Computed properties of Ca2BO3F (R-3c)

Ca2BO3F was modelled from Zn2BO3F (R-3c; itself a constructed crystal) by replacing Zn by Cd, then replacing Cd by Ca.

HSE06: hybrid DFT (our DFT code), gave the structure
r2SCAN: meta-GGA DFT (our DFT code), relaxed for itself
PET-OMat-S: machine-learned potential, relaxed for itself
rMGGAC: meta-GGA DFT (VASP), at the HSE06 geometry

Computing times, on virtual CPUs of a shared AMD EPYC server
Method | k-points | One run
HSE06 (our DFT code) | 3×3×3 | 28 s on 2 CPUs
r2SCAN (our DFT code) | 6×6×6 | 85 s on 1 CPU
rMGGAC (VASP) | 6×6×6 | not given
B3LYP (our DFT code) | 3×3×3 | 31 s on 2 CPUs
HSE06+BSE (VASP) | 5×5×5 | not given
PET-OMat-S | n/a | under 1 s on 1 CPU
One run is the wall time to compute the 14-atom cell from scratch, at fixed geometry with those k-points, plus any analysis of its bands, orbitals and charges, which differs between methods. Semilocal runs correct the energies, forces and stresses of HSE06 (our DFT code) and B3LYP (our DFT code) for a coarse k-mesh, and a single run's time leaves them out. The time of a method with +BSE in its name includes its semilocal bands and screening, but not the run whose gap it borrows.

rMGGAC is the meta-GGA MGGAC with a revised correlation, which also depends on the kinetic energy density. The HSE06 k-mesh is coarse, which can put its gap about 0.05 eV off.

The crystal is trigonal, R-3c (No. 167, hexagonal axes), with a = 5.304 Å, c = 38.060 Å. Its sites are B 6a (0, 0, 1/4); O 18e (0, 0.2597, 1/4); F 6b (0, 0, 0); Ca 12c (0, 0, 0.0568). Ca has 1 F at 2.16 and 3 O at 2.23 Å; B has 3 O at 1.38 Å.

At 0 K, PBEsol in our DFT code finds no imaginary vibration at the zone centre, though PET-OMat-S finds it unstable, with imaginary vibration in a supercell of 56 atoms (down to 56i cm⁻¹).

Band gap (eV): HSE06 gives 5.10, r2SCAN gives 4.11, rMGGAC gives 4.39
Formation energy (eV/atom): HSE06 gives −3.082, r2SCAN gives −3.168
Volume per atom (Å³): HSE06 gives 22.08, r2SCAN gives 22.06, PET-OMat-S gives 22.53
Bulk modulus (GPa): HSE06 gives 56, r2SCAN gives 56, PET-OMat-S gives 52
Harmonic-mean electron mass (m_e): r2SCAN gives 0.676
Shear modulus (GPa): HSE06 gives 9, r2SCAN gives 8, PET-OMat-S gives 9
Highest TO phonon at Γ (cm⁻¹): PET-OMat-S gives 1185

In HSE06 the gap is direct. mBJ in the program VASP has no result, as it failed a test of convergence. Excitons were added by the Bethe-Salpeter equation (HSE06+BSE, in VASP), on r2SCAN bands moved rigidly to the gap of HSE06. In tests, such excitons' binding energies lay 10 to 90% above those of published calculations. The ions are held still. In a polar crystal their screening weakens the real binding, at times severalfold if it is well under 1 eV. The equation's k-mesh and limited bands can put its refractive index 5% off, or 10% near the absorption edge. HSE06's gap is often 1 to 3 eV too narrow in a wide-gap crystal, and about 1 eV in a thin film, which puts the excitons too low by as much, and an index up to 15% too high. In HSE06+BSE, the lowest direct exciton's binding energy is 1.55 eV and the mean refractive index at 589 nm is 1.45. The binding energy counts from the smallest direct gap, and that exciton is dark or weak.